Relaxed point defects in ZnSiP2 (I-42d)

Each is one defect in a periodic cell, named by the atoms that it adds and removes. Nearby atoms may have rearranged, and its site needn't be the most stable one. Unless it was free, the lattice is the bulk crystal's, which may come from another functional.

One interstitial Si atom (P24Si13Zn12, charge +4), relaxed in r2SCAN+rVV10:
49
Lattice="2.6816 -8.0449 -5.2204 2.6816 8.0449 -5.2204 8.0449 -2.6816 5.2204" pbc="T T T"
Zn 5.364 -2.699 -7.863
Zn 5.329 2.702 -7.824
P 3.951 -4.042 -6.561
P 6.667 -1.235 -6.594
P 4.031 1.24 -6.528
Si 5.167 -5.336 -5.249
Zn 8.03 -2.484 -5.245
Si 5.377 0.002 -5.248
Si 10.719 0.025 -5.195
Zn 2.709 2.642 -5.228
Zn 2.698 8.022 -5.2
Si 8.045 -5.361 -5.057
P 6.547 -4.004 -4.019
P 6.662 1.316 -3.962
P 4.058 -6.697 -3.901
P 11.999 -4.009 -3.895
P 4.171 -1.363 -3.922
P 9.488 -1.331 -3.905
P 4.093 4.029 -3.95
Si 5.377 2.667 -2.782
Zn 2.611 -0.149 -2.693
Si 5.343 -8.02 -2.635
Si 10.733 -2.673 -2.612
Zn 8.076 0.023 -2.628
Si 5.346 -2.626 -2.506
Zn 8.058 -5.359 -2.433
P 6.688 -6.811 -1.307
P 4.032 -3.956 -1.305
P 9.394 -3.893 -1.284
P 1.33 -1.439 -1.285
P 6.783 -1.427 -1.322
P 9.461 1.385 -1.337
P 4.037 1.526 -1.27
P 6.695 3.829 -1.265
P 9.362 -9.314 -1.232
Zn 5.391 -5.341 -0.003
Zn 10.696 -5.338 0.042
Si 2.678 -2.702 -0.033
Zn 5.372 -0.191 0.004
Si 8.234 2.65 -0.025
Si 8.036 -2.684 0.052
P 6.858 1.316 1.211
P 9.3 -6.689 1.308
P 6.771 -4.031 1.337
P 3.883 -1.358 1.317
P 9.3 -1.308 1.331
Zn 5.433 -2.551 2.539
Si 8.065 -5.361 2.602
Si 8.043 -0.085 2.719

One interstitial Si atom (P24Si13Zn12, charge +2), loosely relaxed in r2SCAN+rVV10:
49
Lattice="2.6816 -8.0449 -5.2204 2.6816 8.0449 -5.2204 8.0449 -2.6816 5.2204" pbc="T T T"
Zn 5.434 -2.47 -7.621
P 4.17 1.139 -6.633
P 3.983 -4.128 -6.507
P 6.835 -1.19 -6.418
Zn 2.815 2.439 -5.435
Si 5.364 -5.367 -5.202
Si 5.413 -0.006 -5.164
Si 10.701 0.001 -5.211
Zn 8.092 -2.711 -5.148
P 4.107 -6.712 -3.929
P 6.591 -4.002 -3.907
P 11.958 -4.034 -3.937
P 4.103 -1.33 -3.92
P 9.485 -1.337 -3.873
P 6.625 1.384 -3.883
P 4.091 4.005 -3.94
Zn 2.722 -5.33 -2.66
Si 5.39 -8.011 -2.619
Zn 8.007 -5.334 -2.6
Si 5.337 -2.671 -2.606
Si 10.716 -2.708 -2.609
Zn 2.693 0.015 -2.619
Zn 8.029 -0.018 -2.592
Si 5.332 2.653 -2.577
P 9.323 -9.337 -1.279
P 6.707 -6.775 -1.295
P 3.997 -3.925 -1.301
P 9.375 -3.931 -1.305
P 1.318 -1.398 -1.341
P 6.681 -1.422 -1.303
P 3.996 1.426 -1.288
P 9.402 1.442 -1.312
P 6.668 3.955 -1.332
Si 2.65 -2.636 -0.054
Zn 5.35 -5.343 -0.006
Zn 10.704 -5.332 0.017
Si 8.016 -2.686 -0.034
Zn 5.328 -0.023 0
Si 7.967 2.68 -0.029
P 9.3 -6.711 1.291
P 6.782 -4.011 1.296
P 3.897 -1.352 1.301
P 9.271 -1.334 1.306
P 6.716 1.349 1.312
Si 9.731 1.304 1.278
Si 8.063 -5.348 2.561
Zn 5.338 -2.688 2.577
Si 7.942 -0.024 2.641
Zn 8.042 -2.68 5.216

One interstitial Si atom (P24Si13Zn12, charge +3, atomic moments summing to 0.5 μB), relaxed in r2SCAN+rVV10:
49
Lattice="2.6816 -8.0449 -5.2204 2.6816 8.0449 -5.2204 8.0449 -2.6816 5.2204" pbc="T T T"
Zn 5.365 -2.708 -7.847
Zn 5.335 2.702 -7.821
P 6.676 -1.252 -6.57
P 3.972 -4.073 -6.546
P 4.03 1.242 -6.53
Si 5.201 -5.344 -5.221
Zn 8.044 -2.533 -5.236
Si 5.367 -0.005 -5.246
Si 10.727 0.012 -5.199
Zn 2.7 2.648 -5.235
Zn 2.693 8.027 -5.201
Si 8.048 -5.348 -5.112
P 6.658 1.313 -3.966
P 4.091 4.031 -3.957
P 4.065 -6.705 -3.892
P 6.569 -4.026 -3.947
P 12.003 -4.017 -3.893
P 4.143 -1.349 -3.924
P 9.491 -1.337 -3.899
Si 5.378 2.67 -2.783
Zn 2.626 -0.104 -2.684
Si 5.346 -8.031 -2.619
Si 10.735 -2.682 -2.61
Zn 8.068 0.014 -2.62
Si 5.329 -2.621 -2.536
Zn 8.055 -5.36 -2.425
P 9.369 -9.317 -1.255
P 6.687 -6.814 -1.289
P 4.024 -3.94 -1.303
P 9.399 -3.895 -1.276
P 1.336 -1.428 -1.295
P 6.751 -1.419 -1.315
P 9.441 1.399 -1.33
P 4.009 1.5 -1.319
P 6.73 3.869 -1.327
Zn 5.382 -5.34 -0.006
Zn 10.708 -5.35 0.027
Si 2.677 -2.687 -0.025
Si 8.041 -2.678 0.032
Zn 5.357 -0.133 0.002
Si 8.196 2.653 -0.007
P 9.302 -6.692 1.306
P 6.786 -4.03 1.315
P 3.894 -1.347 1.317
P 9.309 -1.322 1.318
P 6.825 1.342 1.28
Zn 5.425 -2.588 2.536
Si 8.064 -5.358 2.6
Si 8.062 -0.085 2.688

One interstitial Si atom (P24Si13Zn12, charge +1, atomic moments summing to 0.4 μB), loosely relaxed in r2SCAN+rVV10:
49
Lattice="2.6816 -8.0449 -5.2204 2.6816 8.0449 -5.2204 8.0449 -2.6816 5.2204" pbc="T T T"
Zn 5.32 -2.397 -7.555
P 4.167 1.163 -6.635
P 3.993 -4.109 -6.488
P 6.829 -1.186 -6.422
Si 5.369 -5.36 -5.207
Zn 8.098 -2.698 -5.155
Si 5.406 0.001 -5.165
Zn 8.011 2.665 -5.227
P 4.107 -6.706 -3.936
P 6.603 -4.002 -3.907
P 11.933 -3.985 -3.914
P 4.106 -1.331 -3.913
P 9.472 -1.293 -3.885
P 6.623 1.361 -3.861
P 4.118 3.994 -3.93
Zn 2.721 -5.322 -2.664
Si 5.385 -8.015 -2.634
Zn 8.018 -5.346 -2.607
Si 5.347 -2.674 -2.606
Si 10.69 -2.658 -2.621
Zn 2.667 -0.019 -2.606
Zn 8.035 -0.019 -2.576
Si 5.331 2.645 -2.585
P 9.381 -9.285 -1.328
P 6.702 -6.78 -1.309
P 4.002 -3.924 -1.298
P 9.378 -3.932 -1.315
P 1.302 -1.422 -1.314
P 6.692 -1.447 -1.29
P 3.985 1.419 -1.301
P 9.406 1.428 -1.273
P 6.667 3.951 -1.326
Zn 10.773 -0.353 -0.183
Zn 10.7 -10.708 -0.01
Si 8.04 -8.043 -0.019
Zn 10.698 -5.329 0.021
Si 7.988 -2.757 -0.009
Si 2.649 -2.652 -0.033
Zn 5.336 -0.019 -0.009
Si 7.976 2.699 -0.013
Si 9.888 1.408 1.206
P 9.292 -6.703 1.292
P 6.736 -4.063 1.313
P 3.912 -1.352 1.3
P 9.261 -1.427 1.274
P 6.728 1.355 1.294
Si 8.054 0.023 2.549
Si 8.043 -5.373 2.582
Zn 5.35 -2.674 2.605

P in place of one Zn atom (P25Si12Zn11, charge +3), relaxed in r2SCAN+rVV10:
48
Lattice="2.6816 -8.0449 -5.2204 2.6816 8.0449 -5.2204 8.0449 -2.6816 5.2204" pbc="T T T"
Zn 5.424 -2.682 -7.823
Si 8.034 -0.082 -7.797
Zn 5.297 2.708 -7.816
P 4.011 -4.076 -6.548
P 6.682 -1.273 -6.477
P 4.035 1.26 -6.511
Si 5.357 -5.345 -5.301
P 2.687 -8.039 -5.219
Zn 8.007 -2.745 -5.195
Si 5.34 -0.002 -5.193
Zn 2.705 2.701 -5.226
Zn 8.017 2.67 -5.23
Si 10.679 -0.003 -5.146
Si 5.381 5.368 -5.148
P 12.046 -3.982 -3.953
P 4.043 -6.734 -3.946
P 6.551 -4.081 -3.88
P 4.073 -1.35 -3.905
P 9.433 -1.368 -3.909
P 6.615 1.335 -3.92
P 4.112 4.022 -3.908
Si 10.647 2.692 -2.652
Zn 8.048 -5.369 -2.617
Si 5.338 -2.672 -2.61
Si 10.731 -2.617 -2.598
Zn 8.015 -0.005 -2.615
Zn 2.703 0.059 -2.626
Si 5.376 2.673 -2.624
Zn 8.048 5.3 -2.62
P 9.427 -9.348 -1.268
P 6.716 -6.818 -1.331
P 3.976 -3.907 -1.319
P 9.403 -3.942 -1.349
P 1.301 -1.359 -1.278
P 6.696 -1.431 -1.314
P 4.039 1.431 -1.304
P 9.396 1.409 -1.328
P 6.697 3.926 -1.298
Si 8.058 2.655 -0.07
Zn 10.711 -5.343 -0.012
Si 8.063 -2.67 -0.047
Zn 5.401 0.026 -0.005
P 6.785 -4.007 1.244
P 9.293 -6.671 1.302
P 3.979 -1.319 1.328
P 9.327 -1.344 1.265
P 6.832 1.36 1.33
Si 8.128 -0.005 2.57

P in place of one Zn atom (P25Si12Zn11, charge +1), relaxed in r2SCAN+rVV10:
48
Lattice="2.6816 -8.0449 -5.2204 2.6816 8.0449 -5.2204 8.0449 -2.6816 5.2204" pbc="T T T"
Zn 5.413 -2.674 -7.859
Si 8.006 -0.063 -7.868
Zn 5.298 2.652 -7.88
P 4.011 -4.078 -6.568
P 6.688 -1.26 -6.511
P 4.017 1.264 -6.497
Si 5.318 -5.372 -5.294
Zn 8.029 -2.707 -5.214
Si 5.355 -0.001 -5.201
Si 10.595 0.122 -5.222
Zn 2.675 2.672 -5.163
Zn 8.06 2.683 -5.172
Si 5.489 5.239 -5.2
P 3.989 -6.81 -4.028
P 12.049 -3.944 -3.953
P 6.558 -4.058 -3.938
P 4.089 -1.349 -3.912
P 9.437 -1.316 -3.924
P 6.625 1.331 -3.896
P 4.15 3.996 -3.9
Zn 8.028 -5.335 -2.627
Si 5.351 -2.701 -2.616
Si 10.734 -2.608 -2.628
Zn 2.696 -0.004 -2.589
Zn 8.028 -0.008 -2.579
Si 5.379 2.66 -2.596
Si 10.763 2.687 -2.566
P 6.609 -6.728 -1.374
P 4.067 -4.04 -1.346
P 9.394 -3.911 -1.343
P 6.691 -1.451 -1.293
P 4.027 1.423 -1.292
P 9.41 1.419 -1.291
P 6.714 3.94 -1.305
P 9.263 -9.128 -1.236
P 1.515 -1.548 -1.224
Zn 10.711 -5.342 -0.019
Si 8.049 -2.682 0.008
Zn 5.384 0.012 0.013
Si 8.075 2.698 -0.042
P 9.268 -6.67 1.289
P 3.979 -1.363 1.313
P 6.813 1.395 1.303
P 6.824 -4.012 1.359
P 9.278 -1.352 1.359
Si 8.014 0.031 2.613
Zn 5.399 -2.657 2.659
P 8.031 -2.731 5.019

P in place of one Zn atom (P25Si12Zn11, charge +2, atomic moments summing to 0.5 μB), loosely relaxed in r2SCAN+rVV10:
48
Lattice="2.6816 -8.0449 -5.2204 2.6816 8.0449 -5.2204 8.0449 -2.6816 5.2204" pbc="T T T"
Zn 5.419 -2.681 -7.842
Si 8.021 -0.072 -7.828
Zn 5.299 2.685 -7.842
P 4.009 -4.079 -6.557
P 6.686 -1.268 -6.493
P 4.028 1.262 -6.505
Si 5.334 -5.362 -5.297
Zn 8.016 -2.727 -5.2
Si 5.351 0 -5.198
Si 10.634 0.064 -5.187
Zn 2.69 2.682 -5.196
Zn 8.034 2.68 -5.206
Si 5.434 5.3 -5.176
P 4.016 -6.771 -3.977
P 12.054 -3.96 -3.951
P 6.555 -4.073 -3.912
P 4.087 -1.352 -3.912
P 9.434 -1.339 -3.917
P 6.617 1.337 -3.908
P 4.13 4.005 -3.905
Zn 8.037 -5.352 -2.623
Si 5.349 -2.688 -2.616
Si 10.732 -2.61 -2.614
Zn 2.707 0.025 -2.61
Zn 8.015 -0.005 -2.598
Si 5.375 2.666 -2.607
Si 10.705 2.688 -2.607
Zn 8.062 5.341 -2.589
P 6.657 -6.766 -1.35
P 9.324 -9.217 -1.263
P 4.025 -3.972 -1.333
P 9.399 -3.926 -1.348
P 1.423 -1.471 -1.257
P 6.695 -1.445 -1.303
P 4.033 1.425 -1.296
P 9.402 1.41 -1.311
P 6.703 3.933 -1.298
Si 8.072 2.68 -0.058
Zn 10.712 -5.342 -0.015
Si 8.057 -2.678 -0.017
Zn 5.393 0.018 0.004
P 9.281 -6.671 1.295
P 6.803 -4.012 1.304
P 9.305 -1.351 1.316
P 3.976 -1.342 1.321
P 6.823 1.382 1.313
Si 8.07 0.014 2.587
P 8.046 -2.696 5.126

Zn in place of one P atom (P23Si12Zn13, charge +1), relaxed in r2SCAN+rVV10:
48
Lattice="2.6816 -8.0449 -5.2204 2.6816 8.0449 -5.2204 8.0449 -2.6816 5.2204" pbc="T T T"
Zn 5.429 -2.627 -7.892
Si 7.991 -0.131 -7.645
Zn 5.149 2.838 -7.616
P 3.992 -3.973 -6.676
P 4.052 1.163 -6.515
P 6.706 -1.395 -6.378
Si 5.277 -5.237 -5.403
Si 5.389 -0.054 -5.167
Si 10.726 -0.004 -5.185
Zn 2.72 2.679 -5.229
Zn 8.074 2.652 -5.195
Zn 8.093 -2.779 -5.121
Zn 4.302 -6.72 -3.923
P 6.563 -4.09 -3.916
P 11.984 -4.014 -3.924
P 4.079 -1.352 -3.904
P 9.488 -1.349 -3.886
P 6.639 1.327 -3.905
P 4.139 4.023 -3.933
Zn 8.011 -5.421 -2.627
Si 5.366 -2.691 -2.642
Si 10.712 -2.706 -2.616
Zn 2.701 0.046 -2.628
Zn 8.053 -0.005 -2.585
Si 5.395 2.692 -2.627
P 9.411 -9.204 -1.326
P 6.708 -6.841 -1.272
P 4.063 -3.938 -1.287
P 9.334 -3.939 -1.339
P 1.4 -1.405 -1.302
P 6.67 -1.422 -1.308
P 9.429 1.432 -1.318
P 4.008 1.494 -1.344
P 6.741 3.942 -1.313
Zn 10.516 5.233 -0.224
Zn 10.72 -5.325 -0.051
Si 2.712 -2.673 0.031
Si 8.033 -2.661 -0.022
Zn 5.307 0.031 -0.028
Si 8.065 2.669 -0.028
P 6.773 1.35 1.245
P 9.326 -6.679 1.274
P 6.805 -4.006 1.302
P 3.927 -1.306 1.343
P 9.304 -1.327 1.277
Si 8.055 0.055 2.535
Si 8.068 -5.332 2.608
Zn 5.393 -2.66 2.615

Zn in place of one P atom (P23Si12Zn13, charge -1), relaxed in r2SCAN+rVV10:
48
Lattice="2.6816 -8.0449 -5.2204 2.6816 8.0449 -5.2204 8.0449 -2.6816 5.2204" pbc="T T T"
Zn 5.4 -2.623 -7.886
Zn 5.196 2.578 -7.864
Si 8.05 -0.009 -7.733
P 4.057 -4.04 -6.615
P 6.734 -1.316 -6.461
P 3.994 1.183 -6.472
Si 5.393 -5.31 -5.307
Zn 2.72 -2.681 -5.245
Zn 8.096 -2.687 -5.167
Si 5.387 -0.044 -5.201
Zn 13.251 -2.559 -5.148
Zn 4.214 -6.728 -3.962
P 6.654 -4.016 -3.928
P 11.939 -4.024 -3.938
P 4.109 -1.349 -3.891
P 9.517 -1.332 -3.887
P 6.656 1.333 -3.944
P 4.127 4.019 -3.944
Si 5.405 2.682 -2.66
Zn 8.014 -5.394 -2.609
Si 5.371 -2.727 -2.639
Si 10.709 -2.721 -2.595
Zn 2.688 0.019 -2.583
Zn 8.048 -0.013 -2.602
P 9.351 -9.247 -1.356
P 4.005 -4.011 -1.381
P 4.067 1.482 -1.357
P 6.755 -6.841 -1.256
P 9.357 -3.952 -1.297
P 6.681 -1.45 -1.306
P 9.385 1.442 -1.305
P 6.719 3.949 -1.329
P 1.308 -1.358 -1.233
Si 8.087 -8.025 0.04
Zn 5.396 -5.376 -0.034
Si 2.678 -2.691 -0.032
Si 8.035 -2.676 0.001
Zn 5.325 0 -0.015
Zn 10.717 -0.001 0.013
Si 8.02 2.682 -0.009
P 9.319 -6.651 1.33
P 6.782 -4.013 1.296
P 3.902 -1.342 1.276
P 9.287 -1.335 1.311
P 6.767 1.334 1.278
Si 8.047 -5.318 2.632
Zn 5.354 -2.656 2.57
Si 8.045 0.038 2.594

Zn in place of one P atom (P23Si12Zn13, charge -3), relaxed in r2SCAN+rVV10:
48
Lattice="2.6816 -8.0449 -5.2204 2.6816 8.0449 -5.2204 8.0449 -2.6816 5.2204" pbc="T T T"
Zn 5.348 0.035 -10.406
Zn 5.383 -2.645 -7.873
Si 8.006 0.025 -7.842
P 4.032 -4.051 -6.59
P 6.736 -1.295 -6.493
P 4.021 1.236 -6.502
Si 5.295 -5.358 -5.218
Zn 2.685 -2.7 -5.207
Zn 8.071 -2.689 -5.184
Si 5.383 -0.026 -5.236
Zn 2.697 2.683 -5.202
P 11.957 -4.026 -3.962
P 6.666 1.333 -3.951
Zn 4.077 -6.695 -3.917
P 6.633 -4.013 -3.934
P 4.12 -1.337 -3.902
P 9.523 -1.344 -3.913
P 4.149 4.031 -3.937
Zn 2.664 -5.374 -2.653
Si 5.404 2.668 -2.653
Zn 7.996 -5.383 -2.596
Si 5.366 -2.722 -2.624
Si 10.747 -2.702 -2.608
Zn 2.688 0.018 -2.575
Zn 8.07 -0.011 -2.613
P 9.379 -9.302 -1.344
P 6.731 -6.865 -1.28
P 3.994 -3.947 -1.322
P 9.375 -3.93 -1.302
P 1.314 -1.404 -1.289
P 6.684 -1.426 -1.305
P 9.391 1.442 -1.292
P 4.028 1.509 -1.34
P 6.727 3.929 -1.325
Zn 5.404 -5.372 -0.058
Si 8.098 -8.04 0.005
Si 8.036 -2.662 -0.001
Si 2.705 -2.646 -0.012
Zn 5.272 -0.005 -0.009
Si 8.012 2.668 0.017
P 6.8 -4.014 1.288
P 3.915 -1.357 1.344
P 9.282 -1.324 1.316
P 6.744 1.317 1.288
P 9.29 -6.687 1.353
Si 8.061 -5.351 2.601
Zn 5.366 -2.676 2.573
Si 8.021 0.024 2.612

Zn in place of one P atom (P23Si12Zn13, charge +2, atomic moments summing to 0.6 μB), relaxed in r2SCAN+rVV10:
48
Lattice="2.6816 -8.0449 -5.2204 2.6816 8.0449 -5.2204 8.0449 -2.6816 5.2204" pbc="T T T"
Zn 5.42 -2.659 -7.877
Si 8.062 -0.171 -7.643
Zn 5.144 2.853 -7.624
P 3.967 -4.002 -6.637
P 4.054 1.171 -6.533
P 6.685 -1.37 -6.406
Si 5.351 -5.207 -5.408
Zn 8.114 -2.768 -5.154
Si 5.38 -0.033 -5.164
Si 10.733 0.004 -5.189
Zn 2.717 2.671 -5.238
Zn 8.064 2.659 -5.19
Si 5.379 5.358 -5.192
Zn 4.274 -6.72 -3.914
P 6.568 -4.053 -3.914
P 11.973 -4.037 -3.899
P 4.075 -1.338 -3.905
P 9.487 -1.339 -3.902
P 6.641 1.326 -3.902
P 4.127 4.01 -3.927
Zn 8.028 -5.399 -2.633
Si 5.354 -2.668 -2.631
Si 10.707 -2.702 -2.616
Zn 2.682 0.045 -2.632
Zn 8.058 -0.004 -2.586
Si 5.395 2.685 -2.631
P 9.409 -9.222 -1.316
P 6.704 -6.816 -1.285
P 4.06 -3.941 -1.291
P 9.336 -3.93 -1.338
P 1.396 -1.408 -1.297
P 6.676 -1.414 -1.311
P 9.428 1.427 -1.316
P 4.01 1.473 -1.34
P 6.738 3.932 -1.319
Zn 10.507 5.201 -0.206
Zn 10.712 -5.308 -0.038
Si 8.027 -2.66 -0.023
Zn 5.333 0.032 -0.023
Si 8.062 2.657 -0.026
P 9.321 -6.663 1.272
P 6.799 -4.005 1.297
P 3.94 -1.317 1.316
P 9.304 -1.331 1.269
P 6.774 1.35 1.262
Si 8.054 0.028 2.535
Si 8.056 -5.327 2.613
Zn 5.395 -2.67 2.616

Zn in place of one P atom (P23Si12Zn13, charge -2, atomic moments summing to 0.4 μB), relaxed in r2SCAN+rVV10:
48
Lattice="2.6816 -8.0449 -5.2204 2.6816 8.0449 -5.2204 8.0449 -2.6816 5.2204" pbc="T T T"
Zn 5.39 -2.63 -7.88
Zn 5.276 2.621 -7.867
Si 8.03 0.004 -7.799
P 4.048 -4.042 -6.602
P 6.736 -1.303 -6.478
P 4.004 1.212 -6.486
Si 5.345 -5.331 -5.259
Zn 2.703 -2.688 -5.225
Zn 8.08 -2.687 -5.176
Zn 13.326 -2.607 -5.178
Si 5.384 -0.033 -5.22
Zn 2.68 2.679 -5.201
P 11.948 -4.023 -3.955
Zn 4.136 -6.709 -3.939
P 6.642 -4.01 -3.927
P 4.118 -1.344 -3.896
P 9.519 -1.337 -3.903
P 6.658 1.335 -3.947
P 4.135 4.026 -3.941
Si 5.399 2.675 -2.655
Zn 8.001 -5.385 -2.595
Si 5.37 -2.721 -2.624
Si 10.731 -2.708 -2.606
Zn 2.688 0.016 -2.58
Zn 8.06 -0.009 -2.609
P 9.36 -9.281 -1.355
P 6.737 -6.856 -1.268
P 3.996 -3.975 -1.349
P 9.371 -3.938 -1.302
P 1.311 -1.383 -1.263
P 6.687 -1.434 -1.305
P 9.389 1.442 -1.299
P 4.042 1.495 -1.347
P 6.719 3.933 -1.322
Si 8.093 -8.034 0.019
Zn 5.398 -5.371 -0.045
Si 2.694 -2.667 -0.022
Si 8.039 -2.671 -0.002
Zn 5.302 0.001 -0.013
Si 8.016 2.672 0.007
P 9.307 -6.672 1.338
P 6.798 -4.019 1.293
P 3.92 -1.354 1.308
P 9.281 -1.331 1.318
P 6.753 1.328 1.29
Si 8.06 -5.34 2.617
Zn 5.359 -2.68 2.569
Si 8.032 0.033 2.608

Zn in place of one Si atom (P24Si11Zn13, charge -2), loosely relaxed in r2SCAN+rVV10:
48
Lattice="2.6816 -8.0449 -5.2204 2.6816 8.0449 -5.2204 8.0449 -2.6816 5.2204" pbc="T T T"
Zn 5.355 -0.004 -10.424
Zn 5.41 -2.674 -7.859
Si 8.045 -0.061 -7.852
Zn 5.328 2.667 -7.832
P 6.733 -1.272 -6.59
P 3.977 1.272 -6.573
P 4.034 -4.104 -6.538
Zn 8.013 -2.649 -5.253
Si 5.366 -5.364 -5.226
Zn 2.699 -2.673 -5.193
Zn 5.357 -0.007 -5.229
Si 10.698 0.007 -5.218
Zn 8.035 2.644 -5.161
Zn 2.698 2.653 -5.246
Si 5.37 5.336 -5.218
P 4.123 -6.71 -3.92
P 6.605 -4.012 -3.919
P 11.957 -4.004 -3.894
P 4.086 -1.386 -3.869
P 9.431 -1.332 -3.938
P 6.641 1.349 -3.858
P 4.13 3.986 -3.927
Zn 8.028 -5.352 -2.601
Si 5.305 -2.703 -2.611
Si 10.705 -2.621 -2.614
Zn 2.704 -0.036 -2.597
Zn 8.047 0.03 -2.592
Si 5.426 2.679 -2.617
Si 10.723 2.674 -2.604
Zn 8.037 5.358 -2.607
P 9.377 -9.287 -1.3
P 6.69 -6.81 -1.323
P 4.023 -3.98 -1.279
P 9.39 -3.925 -1.307
P 6.713 -1.464 -1.323
P 1.336 -1.444 -1.284
P 9.393 1.443 -1.267
P 4.035 1.452 -1.314
P 6.699 3.953 -1.268
Si 8.048 -2.685 0.003
Zn 5.392 0.001 -0.041
Si 8.047 2.704 0.007
P 9.281 -6.695 1.286
P 6.802 -4.022 1.311
P 3.973 -1.341 1.261
P 9.304 -1.346 1.319
P 6.793 1.347 1.306
Si 8.05 0.001 2.609

Zn in place of one Si atom (P24Si11Zn13, charge -1, atomic moments summing to 0.6 μB), relaxed in r2SCAN+rVV10:
48
Lattice="2.6816 -8.0449 -5.2204 2.6816 8.0449 -5.2204 8.0449 -2.6816 5.2204" pbc="T T T"
Zn 5.373 -2.69 -7.871
Si 8.053 -0.045 -7.861
P 6.707 -1.272 -6.626
P 4.005 1.267 -6.604
P 4.025 -4.104 -6.537
Si 5.367 -5.361 -5.231
Zn 2.695 -2.678 -5.191
Zn 13.4 -2.68 -5.214
Zn 7.992 -2.644 -5.239
Zn 5.374 -0.009 -5.171
Si 10.702 0.004 -5.224
Zn 2.711 2.638 -5.225
Zn 8.048 2.656 -5.17
Si 5.373 5.339 -5.216
P 4.126 -6.711 -3.934
P 6.602 -4.009 -3.92
P 11.963 -4.004 -3.912
P 4.077 -1.387 -3.871
P 9.425 -1.324 -3.94
P 6.653 1.38 -3.858
P 4.133 3.985 -3.925
Zn 2.666 -5.376 -2.638
Zn 8.028 -5.351 -2.603
Si 5.307 -2.702 -2.601
Si 10.699 -2.645 -2.621
Zn 2.701 -0.035 -2.586
Zn 8.044 0.022 -2.583
Si 5.417 2.686 -2.594
Si 10.728 2.674 -2.596
Zn 8.045 5.36 -2.608
P 9.379 -9.288 -1.305
P 6.69 -6.802 -1.322
P 4.018 -3.984 -1.285
P 9.387 -3.929 -1.305
P 6.711 -1.46 -1.321
P 1.337 -1.443 -1.28
P 4.036 1.447 -1.309
P 9.391 1.432 -1.271
P 6.704 3.966 -1.267
Si 8.05 -2.684 0.008
Zn 5.389 0.001 -0.033
Si 8.039 2.697 0.018
P 9.277 -6.694 1.285
P 6.805 -4.023 1.312
P 9.31 -1.351 1.321
P 3.976 -1.346 1.266
P 6.786 1.344 1.308
Si 8.049 0.001 2.608

Si in place of one Zn atom (P24Si13Zn11, charge +2), loosely relaxed in r2SCAN+rVV10:
48
Lattice="2.6816 -8.0449 -5.2204 2.6816 8.0449 -5.2204 8.0449 -2.6816 5.2204" pbc="T T T"
Zn 5.402 -2.678 -7.82
Si 8.039 -0.052 -7.813
Zn 5.323 2.702 -7.813
P 4.017 -4.091 -6.539
P 6.695 -1.263 -6.496
P 4.027 1.259 -6.517
Si 5.353 -5.357 -5.269
Zn 8.018 -2.726 -5.2
Si 5.348 0.001 -5.208
Si 10.696 -0.002 -5.173
Zn 2.697 2.697 -5.222
Zn 8.021 2.671 -5.231
Si 5.368 5.369 -5.175
P 4.054 -6.734 -3.938
P 6.575 -4.062 -3.895
P 12.031 -3.983 -3.944
P 9.445 -1.357 -3.913
P 4.09 -1.344 -3.912
P 6.611 1.338 -3.918
P 4.11 4.026 -3.907
Zn 8.047 -5.37 -2.618
Si 5.347 -2.678 -2.615
Si 10.725 -2.638 -2.603
Zn 2.7 0.04 -2.625
Zn 8.017 -0.006 -2.614
Si 5.369 2.675 -2.619
Si 10.671 2.683 -2.641
Zn 8.044 5.32 -2.623
P 9.414 -9.328 -1.283
P 6.711 -6.811 -1.324
P 3.993 -3.911 -1.312
P 9.395 -3.939 -1.336
P 1.308 -1.383 -1.294
P 6.695 -1.433 -1.31
P 4.031 1.432 -1.301
P 9.386 1.415 -1.321
P 6.701 3.928 -1.301
Zn 10.718 -5.348 -0.007
Si 8.052 -2.678 -0.032
Zn 5.391 0.021 0.002
Si 8.056 2.667 -0.044
P 9.297 -6.684 1.304
P 6.784 -4.019 1.263
P 3.961 -1.326 1.316
P 9.317 -1.345 1.276
P 6.825 1.352 1.322
Si 8.103 -0.006 2.582
Si 8.047 -2.678 5.21

Si in place of one Zn atom (P24Si13Zn11, charge +1, atomic moments summing to 0.3 μB), loosely relaxed in r2SCAN+rVV10:
48
Lattice="2.6816 -8.0449 -5.2204 2.6816 8.0449 -5.2204 8.0449 -2.6816 5.2204" pbc="T T T"
Zn 5.406 -2.671 -7.854
Si 8.017 -0.038 -7.847
Zn 5.325 2.679 -7.843
P 4.018 -4.087 -6.555
P 6.69 -1.255 -6.509
P 4.025 1.259 -6.515
Si 5.341 -5.362 -5.273
Zn 8.031 -2.703 -5.215
Si 5.349 -0.001 -5.206
Si 10.654 0.071 -5.212
Zn 2.691 2.684 -5.202
Zn 8.037 2.679 -5.206
P 4.027 -6.759 -3.986
P 12.035 -3.961 -3.964
P 6.58 -4.049 -3.923
P 4.09 -1.352 -3.909
P 9.455 -1.328 -3.924
P 6.611 1.339 -3.909
P 4.134 4.015 -3.913
Zn 8.033 -5.359 -2.625
Si 5.352 -2.695 -2.614
Si 10.733 -2.63 -2.624
Zn 2.691 0.009 -2.603
Zn 8.022 -0.005 -2.606
Si 5.366 2.67 -2.609
Si 10.714 2.699 -2.603
Zn 8.064 5.352 -2.579
P 6.648 -6.759 -1.343
P 4.04 -3.979 -1.32
P 9.393 -3.928 -1.342
P 6.695 -1.442 -1.303
P 4.025 1.424 -1.297
P 9.397 1.418 -1.312
P 6.707 3.924 -1.297
P 9.364 -9.261 -1.221
P 1.38 -1.444 -1.233
Zn 10.711 -5.351 -0.013
Si 2.749 -2.733 0.016
Si 8.049 -2.686 -0.013
Zn 5.381 0.008 0.012
Si 8.064 2.671 -0.036
P 9.284 -6.677 1.311
P 6.793 -4.012 1.313
P 9.304 -1.353 1.31
P 3.963 -1.348 1.328
P 6.816 1.355 1.321
Si 8.063 -0.009 2.605
Si 8.029 -2.694 5.111
